Relaxed structures: P4/mmm TiAlN2(001) [rock salt (100)] on P63/mmc YCuO2(11-20)

8 cells of TiAlN2(001) on 1 of YCuO2(11-20), with [100] along [1-100]; the film is strained by +4.2% and −3.0% in the plane and −0.3% along its normal. The learned potential PET-MAD placed the film on the substrate, for up to three pairs of terminations. DFT then relaxed up to 6 Å on each side of the interface, with the rest of the substrate held and the rest of the film rigid, and the same atoms of each slab alone.

The interface (24 Al, 22 Cu, 48 N, 44 O, 24 Ti and 22 Y atoms), relaxed in r2SCAN+rVV10:
184
Lattice="6.0948 0 0 0 11.3472 0 0 0 44.8" pbc="T T F"
O 4.213 1.042 7.254
O 4.219 4.618 7.264
Y 6.092 5.678 7.32
O 1.883 6.714 7.256
O 1.874 10.29 7.267
Y 6.092 11.343 7.323
Cu 4.247 2.83 7.36
Cu 1.859 8.502 7.364
Y 3.046 0 8.823
Y 3.046 5.668 8.823
O 0.992 1.038 8.921
O 0.99 4.637 8.921
O 5.099 6.71 8.922
O 5.1 10.308 8.926
Cu 0.941 2.838 8.961
Cu 5.145 8.509 8.966
Y 0 0.001 10.715
O 4.061 1.022 10.669
Cu 4.072 2.836 10.654
O 4.062 4.65 10.672
Y 6.094 5.674 10.714
O 2.033 6.694 10.669
Cu 2.027 8.509 10.653
O 2.033 10.323 10.671
Y 3.047 0 12.432
O 1.016 1.024 12.432
Cu 1.016 2.837 12.432
O 1.016 4.649 12.432
Y 3.047 5.674 12.432
O 5.079 6.698 12.432
Cu 5.079 8.51 12.432
O 5.079 10.323 12.432
Y 0 0 14.191
O 4.063 1.024 14.191
Cu 4.063 2.837 14.191
O 4.063 4.649 14.191
Y 0 5.674 14.191
O 2.032 6.698 14.191
Cu 2.032 8.51 14.191
O 2.032 10.323 14.191
Y 3.047 0 15.951
O 1.016 1.024 15.951
Cu 1.016 2.837 15.951
O 1.016 4.649 15.951
Y 3.047 5.674 15.951
O 5.079 6.698 15.951
Cu 5.079 8.51 15.951
O 5.079 10.323 15.951
Y 0 0 17.71
O 4.063 1.024 17.71
Cu 4.063 2.837 17.71
O 4.063 4.649 17.71
Y 0 5.674 17.71
O 2.032 6.698 17.71
Cu 2.032 8.51 17.71
O 2.032 10.323 17.71
Y 3.047 0 19.47
O 1.016 1.024 19.47
Cu 1.016 2.837 19.47
O 1.016 4.649 19.47
Y 3.047 5.674 19.47
O 5.079 6.698 19.47
Cu 5.079 8.51 19.47
O 5.079 10.323 19.47
Y 6.079 0.022 21.195
O 4.031 1.056 21.212
Y 6.061 5.661 21.186
O 2.011 10.343 21.241
Cu 4.045 2.838 21.35
O 4.005 4.621 21.257
O 2.01 6.656 21.276
Cu 1.842 8.501 21.455
O 4.81 6.746 22.738
O 4.931 10.364 22.82
Cu 5.524 8.538 22.881
Y 3.038 0.035 23.018
O 0.936 4.691 23.033
O 0.964 1.024 23.062
Cu 0.864 2.856 23.056
Y 3.004 5.62 23.076
Cu 1.497 8.53 23.985
Cu 4.489 2.831 24.16
Y 6.051 6.14 24.42
Y 0.037 11.016 24.52
O 4.268 1.066 24.706
O 4.554 4.562 24.817
O 2.161 10.247 24.794
O 2 6.767 24.909
Al 4.189 1.258 26.526
Al 2.411 9.831 26.522
Al 5.215 4.139 26.557
Al 1.544 7.008 26.683
N 5.829 0.246 26.905
N 5.983 5.954 26.854
N 0.71 3.124 26.968
N 3.875 8.751 27
N 3.766 3.024 27.132
N 0.886 8.777 27.11
N 2.785 0.227 27.151
Al 1.272 1.341 27.221
Al 2.267 4.155 27.211
N 2.965 5.898 27.277
Al 4.478 7.007 27.266
Al 5.386 9.797 27.307
Ti 3.255 0.097 29.209
N 1.769 1.543 29.317
Ti 3.464 2.904 29.285
Ti 0.275 2.991 29.275
N 1.837 4.342 29.323
Ti 0.254 5.774 29.284
Ti 3.268 5.777 29.334
N 4.856 7.202 29.274
Ti 0.469 8.597 29.331
Ti 3.329 8.666 29.281
N 4.903 10.029 29.299
Ti 0.217 0.129 29.398
N 4.862 4.377 29.446
N 4.849 1.515 29.465
N 1.823 7.194 29.487
N 1.821 10.058 29.504
N 0.274 0.116 31.436
N 3.329 0.113 31.417
Al 1.811 1.546 31.377
Al 4.828 1.523 31.424
N 3.319 2.945 31.425
N 0.315 2.954 31.407
Al 1.817 4.346 31.385
Al 4.868 4.373 31.415
N 0.281 5.783 31.403
N 3.333 5.785 31.438
Al 1.81 7.192 31.435
Al 4.86 7.211 31.372
N 0.274 8.616 31.425
N 3.388 8.622 31.407
Al 4.857 10.028 31.385
Al 1.842 10.057 31.436
Ti 0.289 0.113 33.498
Ti 3.337 0.113 33.498
N 1.813 1.531 33.498
N 4.86 1.531 33.498
Ti 0.289 2.95 33.498
Ti 3.337 2.95 33.498
N 1.813 4.368 33.498
N 4.86 4.368 33.498
Ti 0.289 5.787 33.498
Ti 3.337 5.787 33.498
N 1.813 7.205 33.498
N 4.86 7.205 33.498
Ti 0.289 8.623 33.498
Ti 3.337 8.623 33.498
N 1.813 10.042 33.498
N 4.86 10.042 33.498
N 0.287 0.114 35.566
N 3.334 0.114 35.566
Al 1.814 1.531 35.568
Al 4.862 1.531 35.568
N 0.287 2.95 35.566
N 3.334 2.95 35.566
Al 1.814 4.368 35.568
Al 4.862 4.368 35.568
N 0.287 5.787 35.566
N 3.334 5.787 35.566
Al 1.814 7.205 35.568
Al 4.862 7.205 35.568
N 0.287 8.624 35.566
N 3.334 8.624 35.566
Al 1.814 10.042 35.568
Al 4.862 10.042 35.568
Ti 0.284 0.111 37.563
Ti 3.331 0.111 37.563
N 1.808 1.53 37.606
N 4.855 1.53 37.606
Ti 0.284 2.948 37.563
Ti 3.331 2.948 37.563
N 1.808 4.367 37.606
N 4.855 4.367 37.606
Ti 0.284 5.784 37.563
Ti 3.331 5.784 37.563
N 1.808 7.204 37.606
N 4.855 7.204 37.606
Ti 0.284 8.621 37.563
Ti 3.331 8.621 37.563
N 1.808 10.04 37.606
N 4.855 10.04 37.606

The strained slab of P4/mmm TiAlN2(001) [rock salt (100)] alone (24 Al, 48 N and 24 Ti atoms), relaxed in r2SCAN+rVV10:
96
Lattice="6.0948 0 0 0 11.3472 0 0 0 24" pbc="T T F"
N 2.678 0.299 6.682
N 5.726 0.298 6.682
N 0.658 3.135 6.685
N 3.705 3.134 6.685
N 2.679 5.972 6.683
N 5.727 5.971 6.683
N 0.66 8.809 6.684
N 3.707 8.808 6.684
Al 1.151 1.352 6.773
Al 4.199 1.352 6.773
Al 2.184 4.189 6.779
Al 5.231 4.189 6.779
Al 1.152 7.026 6.774
Al 4.2 7.025 6.774
Al 2.186 9.863 6.777
Al 5.233 9.862 6.776
Ti 0.086 0.135 9.006
Ti 3.134 0.135 9.006
N 1.651 1.549 9.032
N 4.699 1.549 9.032
Ti 0.21 2.97 9.005
Ti 3.258 2.97 9.005
N 1.693 4.386 9.029
N 4.74 4.386 9.03
Ti 0.086 5.809 9.006
Ti 3.134 5.809 9.006
N 1.651 7.223 9.032
N 4.699 7.223 9.032
Ti 0.21 8.645 9.005
Ti 3.257 8.645 9.006
N 1.692 10.059 9.03
N 4.74 10.059 9.031
N 0.138 0.13 11.086
N 3.185 0.131 11.086
Al 1.661 1.549 11.072
Al 4.709 1.549 11.072
N 0.159 2.968 11.086
N 3.206 2.967 11.086
Al 1.683 4.386 11.071
Al 4.73 4.386 11.071
N 0.138 5.804 11.086
N 3.185 5.805 11.086
Al 1.661 7.223 11.072
Al 4.709 7.223 11.072
N 0.159 8.642 11.086
N 3.206 8.641 11.086
Al 1.683 10.06 11.071
Al 4.73 10.06 11.071
Ti 0.148 0.133 13.163
Ti 3.196 0.133 13.163
N 1.672 1.551 13.163
N 4.719 1.551 13.163
Ti 0.148 2.97 13.163
Ti 3.196 2.97 13.163
N 1.672 4.388 13.163
N 4.719 4.388 13.163
Ti 0.148 5.807 13.163
Ti 3.196 5.807 13.163
N 1.672 7.225 13.163
N 4.719 7.225 13.163
Ti 0.148 8.643 13.163
Ti 3.196 8.643 13.163
N 1.672 10.062 13.163
N 4.719 10.062 13.163
N 0.146 0.134 15.23
N 3.194 0.134 15.23
Al 1.674 1.551 15.232
Al 4.721 1.551 15.232
N 0.146 2.97 15.23
N 3.194 2.97 15.23
Al 1.674 4.388 15.232
Al 4.721 4.388 15.232
N 0.146 5.807 15.23
N 3.194 5.807 15.23
Al 1.674 7.225 15.232
Al 4.721 7.225 15.232
N 0.146 8.644 15.23
N 3.194 8.644 15.23
Al 1.674 10.062 15.232
Al 4.721 10.062 15.232
Ti 0.143 0.131 17.227
Ti 3.19 0.131 17.227
Ti 0.143 2.968 17.227
Ti 3.19 2.968 17.227
Ti 0.143 5.804 17.227
Ti 3.19 5.804 17.227
Ti 0.143 8.641 17.227
Ti 3.19 8.641 17.227
N 1.667 1.55 17.27
N 4.715 1.55 17.27
N 1.667 4.387 17.27
N 4.715 4.387 17.27
N 1.667 7.224 17.27
N 4.715 7.224 17.27
N 1.667 10.06 17.27
N 4.715 10.06 17.27

The interface (24 Al, 22 Cu, 48 N, 44 O, 24 Ti and 22 Y atoms), relaxed in r2SCAN+rVV10:
184
Lattice="6.0948 0 0 0 11.3472 0 0 0 43.2" pbc="T T F"
O 4.213 1.042 6.533
O 4.219 4.618 6.543
O 1.883 6.714 6.535
O 1.874 10.29 6.546
Cu 4.247 2.83 6.639
Y 6.092 5.678 6.599
Cu 1.859 8.502 6.642
Y 6.092 11.343 6.602
Y 3.046 0 8.102
Y 3.046 5.668 8.102
O 0.992 1.038 8.199
Cu 0.941 2.838 8.24
O 0.99 4.637 8.2
O 5.099 6.71 8.201
Cu 5.145 8.509 8.245
O 5.1 10.308 8.204
O 4.061 1.022 9.948
Cu 4.072 2.836 9.933
O 2.033 6.694 9.948
Cu 2.027 8.509 9.932
O 2.033 10.323 9.95
Y 0 0.001 9.994
O 4.062 4.65 9.951
Y 6.094 5.674 9.993
Y 3.047 0 11.711
O 1.016 1.024 11.711
Cu 1.016 2.837 11.711
O 1.016 4.649 11.711
Y 3.047 5.674 11.711
O 5.079 6.698 11.711
Cu 5.079 8.51 11.711
O 5.079 10.323 11.711
Y 0 0 13.47
O 4.063 1.024 13.47
Cu 4.063 2.837 13.47
O 4.063 4.649 13.47
Y 0 5.674 13.47
O 2.032 6.698 13.47
Cu 2.032 8.51 13.47
O 2.032 10.323 13.47
Y 3.047 0 15.23
O 1.016 1.024 15.23
Cu 1.016 2.837 15.23
O 1.016 4.649 15.23
Y 3.047 5.674 15.23
O 5.079 6.698 15.23
Cu 5.079 8.51 15.23
O 5.079 10.323 15.23
Y 0 0 16.989
O 4.063 1.024 16.989
Cu 4.063 2.837 16.989
O 4.063 4.649 16.989
Y 0 5.674 16.989
O 2.032 6.698 16.989
Cu 2.032 8.51 16.989
O 2.032 10.323 16.989
Y 3.047 0 18.748
O 1.016 1.024 18.748
Cu 1.016 2.837 18.748
O 1.016 4.649 18.748
Y 3.047 5.674 18.748
O 5.079 6.698 18.748
Cu 5.079 8.51 18.748
O 5.079 10.323 18.748
Cu 4.095 2.837 20.444
O 4.098 1.036 20.506
O 4.099 4.637 20.506
Y 0.027 5.742 20.468
Y 0.027 11.279 20.468
O 2.108 6.687 20.597
O 2.108 10.334 20.597
Cu 2.144 8.51 20.714
O 0.978 1.103 22.062
O 0.978 4.57 22.062
O 4.998 6.688 22.296
Cu 4.917 8.51 22.322
O 4.998 10.332 22.295
Y 3.071 0.259 22.362
Y 3.071 5.414 22.362
Cu 1.27 2.836 22.98
Cu 1.996 8.51 23.55
Y 0.081 0.117 23.752
Y 0.081 5.555 23.752
O 1.958 6.724 23.994
O 1.958 10.295 23.994
O 4.376 1.254 24.126
O 4.377 4.418 24.126
Cu 3.09 2.836 24.339
Ti 1.706 7.095 26.037
Ti 1.706 9.924 26.037
Ti 4.614 1.416 26.092
Ti 4.614 4.255 26.092
N 0.102 0.005 26.196
N 0.102 5.667 26.196
N 0.111 8.509 26.219
Ti 1.626 1.458 26.264
N 0.056 2.836 26.33
Ti 1.626 4.214 26.264
Ti 4.651 7.114 26.326
N 3.183 8.509 26.281
Ti 4.651 9.905 26.326
N 3.149 0 26.377
N 3.153 2.836 26.37
N 3.149 5.672 26.377
Al 0.113 0.004 28.249
Al 0.113 5.668 28.249
Al 0.171 8.509 28.25
Al 3.132 0.01 28.311
N 1.598 1.411 28.314
N 4.676 1.405 28.315
Al 0.042 2.836 28.29
Al 3.194 2.836 28.332
N 1.598 4.261 28.314
N 4.676 4.266 28.315
Al 3.132 5.662 28.311
N 1.618 7.094 28.277
N 4.71 7.094 28.309
Al 3.088 8.509 28.301
N 1.618 9.925 28.277
N 4.71 9.925 28.309
Ti 1.61 1.418 30.377
Ti 4.684 1.406 30.39
N 0.094 2.836 30.399
N 3.151 2.836 30.388
Ti 1.61 4.254 30.377
Ti 4.684 4.266 30.39
N 0.103 5.675 30.401
N 3.146 5.675 30.385
Ti 1.612 7.09 30.383
Ti 4.686 7.096 30.362
N 0.109 8.509 30.395
N 3.143 8.509 30.379
Ti 1.612 9.929 30.383
Ti 4.686 9.922 30.362
N 0.103 11.344 30.401
N 3.146 11.344 30.385
Al 0.101 -0.001 32.465
Al 3.148 -0.001 32.465
N 1.624 1.417 32.465
N 4.672 1.417 32.465
Al 0.101 2.836 32.465
Al 3.148 2.836 32.465
N 1.624 4.254 32.465
N 4.672 4.254 32.465
Al 0.101 5.673 32.465
Al 3.148 5.673 32.465
N 1.624 7.091 32.465
N 4.672 7.091 32.465
Al 0.101 8.509 32.465
Al 3.148 8.509 32.465
N 1.624 9.928 32.465
N 4.672 9.928 32.465
Ti 1.624 1.418 34.539
Ti 4.671 1.418 34.539
N 0.1 2.836 34.531
N 3.147 2.836 34.531
Ti 1.624 4.254 34.539
Ti 4.671 4.254 34.539
N 0.1 5.672 34.531
N 3.147 5.672 34.531
Ti 1.624 7.091 34.539
Ti 4.671 7.091 34.539
N 0.1 8.509 34.531
N 3.147 8.509 34.531
Ti 1.624 9.928 34.539
Ti 4.671 9.928 34.539
N 0.1 11.346 34.531
N 3.147 11.346 34.531
Al 0.102 0.001 36.595
Al 3.149 0.001 36.595
Al 0.102 2.837 36.595
Al 3.149 2.837 36.595
Al 0.102 5.674 36.595
Al 3.149 5.674 36.595
Al 0.102 8.511 36.595
Al 3.149 8.511 36.595
N 1.619 1.418 36.682
N 4.666 1.418 36.682
N 1.619 4.255 36.682
N 4.666 4.255 36.682
N 1.619 7.092 36.682
N 4.666 7.092 36.682
N 1.619 9.928 36.682
N 4.666 9.928 36.682

The strained slab of P4/mmm TiAlN2(001) [rock salt (100)] alone (24 Al, 48 N and 24 Ti atoms), relaxed in r2SCAN+rVV10:
96
Lattice="6.0948 0 0 0 11.3472 0 0 0 24" pbc="T T F"
Ti 1.534 1.416 6.812
Ti 4.581 1.417 6.812
N 0.011 2.835 6.771
N 3.058 2.835 6.771
Ti 1.534 4.253 6.812
Ti 4.582 4.254 6.812
N 0.011 5.672 6.771
N 3.058 5.672 6.771
Ti 1.534 7.09 6.812
Ti 4.581 7.09 6.812
N 0.011 8.509 6.771
N 3.058 8.509 6.771
Ti 1.534 9.927 6.812
Ti 4.581 9.927 6.812
N 0.011 11.345 6.771
N 3.058 11.346 6.771
N 1.534 1.417 8.82
N 4.582 1.416 8.82
Al 0.011 2.835 8.829
Al 3.059 2.835 8.829
N 1.534 4.253 8.82
N 4.582 4.254 8.82
Al 0.011 5.672 8.829
Al 3.058 5.672 8.829
N 1.534 7.091 8.82
N 4.581 7.091 8.82
Al 0.011 8.509 8.829
Al 3.058 8.509 8.829
N 1.534 9.926 8.82
N 4.582 9.927 8.82
Al 0.011 11.345 8.829
Al 3.058 11.345 8.829
Ti 1.535 1.417 10.907
Ti 4.582 1.417 10.907
N 0.011 2.835 10.899
N 3.058 2.835 10.899
Ti 1.535 4.253 10.906
Ti 4.582 4.253 10.906
N 0.011 5.672 10.899
N 3.058 5.672 10.899
Ti 1.535 7.09 10.906
Ti 4.582 7.09 10.906
N 0.011 8.509 10.898
N 3.058 8.509 10.898
Ti 1.535 9.927 10.906
Ti 4.582 9.927 10.906
N 0.011 11.345 10.899
N 3.058 11.345 10.899
N 1.535 1.417 12.982
N 4.583 1.417 12.982
Al 0.011 2.835 12.982
Al 3.059 2.835 12.982
N 1.535 4.253 12.982
N 4.583 4.253 12.982
Al 0.011 5.672 12.982
Al 3.059 5.672 12.982
N 1.535 7.09 12.982
N 4.583 7.09 12.982
Al 0.011 8.509 12.982
Al 3.059 8.509 12.982
N 1.535 9.927 12.982
N 4.583 9.927 12.982
Al 0.011 11.345 12.982
Al 3.059 11.345 12.982
N 0.01 2.835 15.047
N 3.058 2.835 15.047
N 0.01 5.671 15.047
N 3.058 5.671 15.047
N 0.01 8.508 15.047
N 3.058 8.508 15.047
N 0.01 11.345 15.047
N 3.058 11.345 15.047
Ti 1.534 1.417 15.055
Ti 4.582 1.417 15.055
Ti 1.534 4.253 15.055
Ti 4.582 4.253 15.055
Ti 1.534 7.09 15.055
Ti 4.582 7.09 15.055
Ti 1.534 9.927 15.055
Ti 4.582 9.927 15.055
Al 0.013 0 17.111
Al 3.06 0 17.111
Al 0.013 2.836 17.111
Al 3.06 2.836 17.111
Al 0.013 5.673 17.111
Al 3.06 5.673 17.111
Al 0.013 8.51 17.111
Al 3.06 8.51 17.111
N 1.53 1.417 17.198
N 4.577 1.417 17.198
N 1.53 4.254 17.198
N 4.577 4.254 17.198
N 1.53 7.091 17.198
N 4.577 7.091 17.198
N 1.53 9.928 17.198
N 4.577 9.928 17.198
